Relaxed crystal structures

Hg2TeS (P3m1), relaxed in r2SCAN+rVV10:
{"group": "P3m1", "cell": {"a": 4.384, "c": 7.227}, "sites": [["Hg", "1a", 0, 0, 0], ["Hg", "1b", "1/3", "2/3", 0.4509], ["Te", "1a", 0, 0, 0.6098], ["S", "1b", "1/3", "2/3", 0.0999]]}

Hg2TeS (Pna21), relaxed in r2SCAN+rVV10:
{"group": "Pna2_1", "cell": {"a": 7.605, "b": 8.731, "c": 7.193}, "sites": [["S", "4a", 0.0726, 0.1263, 0], ["Te", "4a", 0.4108, 0.1179, 0.4991], ["Hg", "4a", 0.3904, 0.1428, 0.8885], ["Hg", "4a", 0.0652, 0.1158, 0.3573]]}

Hg2SeS (P3m1), relaxed in r2SCAN+rVV10:
{"group": "P3m1", "cell": {"a": 4.252, "c": 6.971}, "sites": [["Hg", "1a", 0, 0, 0], ["Hg", "1b", "1/3", "2/3", 0.4777], ["Se", "1a", 0, 0, 0.6173], ["S", "1b", "1/3", "2/3", 0.1117]]}

Zn2SeS (P3m1), relaxed in r2SCAN+rVV10:
{"group": "P3m1", "cell": {"a": 3.885, "c": 6.388}, "sites": [["Zn", "1a", 0, 0, 0], ["Zn", "1b", "1/3", "2/3", 0.4773], ["Se", "1a", 0, 0, 0.6168], ["S", "1b", "1/3", "2/3", 0.1133]]}

Zn2TeS (P3m1), relaxed in r2SCAN+rVV10:
{"group": "P3m1", "cell": {"a": 4.047, "c": 6.661}, "sites": [["Zn", "1a", 0, 0, 0], ["Zn", "1b", "1/3", "2/3", 0.446], ["Te", "1a", 0, 0, 0.6047], ["S", "1b", "1/3", "2/3", 0.0981]]}

Zn2TeS (Pna21), relaxed in r2SCAN+rVV10:
{"group": "Pna2_1", "cell": {"a": 6.989, "b": 8.062, "c": 6.642}, "sites": [["S", "4a", 0.0745, 0.1268, 0], ["Te", "4a", 0.4116, 0.1228, 0.5006], ["Zn", "4a", 0.3942, 0.1432, 0.8949], ["Zn", "4a", 0.0652, 0.1066, 0.352]]}
